Relaxed crystal structures

Zr8N8H (F-43m), no spin, relaxed in r2SCAN:
{"group": "F-43m", "cell": {"a": 9.218}, "sites": [["H", "4a", 0, 0, 0], ["Zr", "16e", 0.1236, 0.1236, 0.1236], ["Zr", "16e", 0.6251, 0.6251, 0.6251], ["N", "16e", 0.8672, 0.8672, 0.8672], ["N", "16e", 0.3741, 0.3741, 0.3741]]}

YZrN2 (R-3m), relaxed in revTPSS:
{"group": "R-3m", "cell": {"a": 3.323, "c": 16.464}, "sites": [["Y", "3a", 0, 0, 0], ["Zr", "3b", 0, 0, 0.5], ["N", "6c", 0, 0, 0.2437]]}
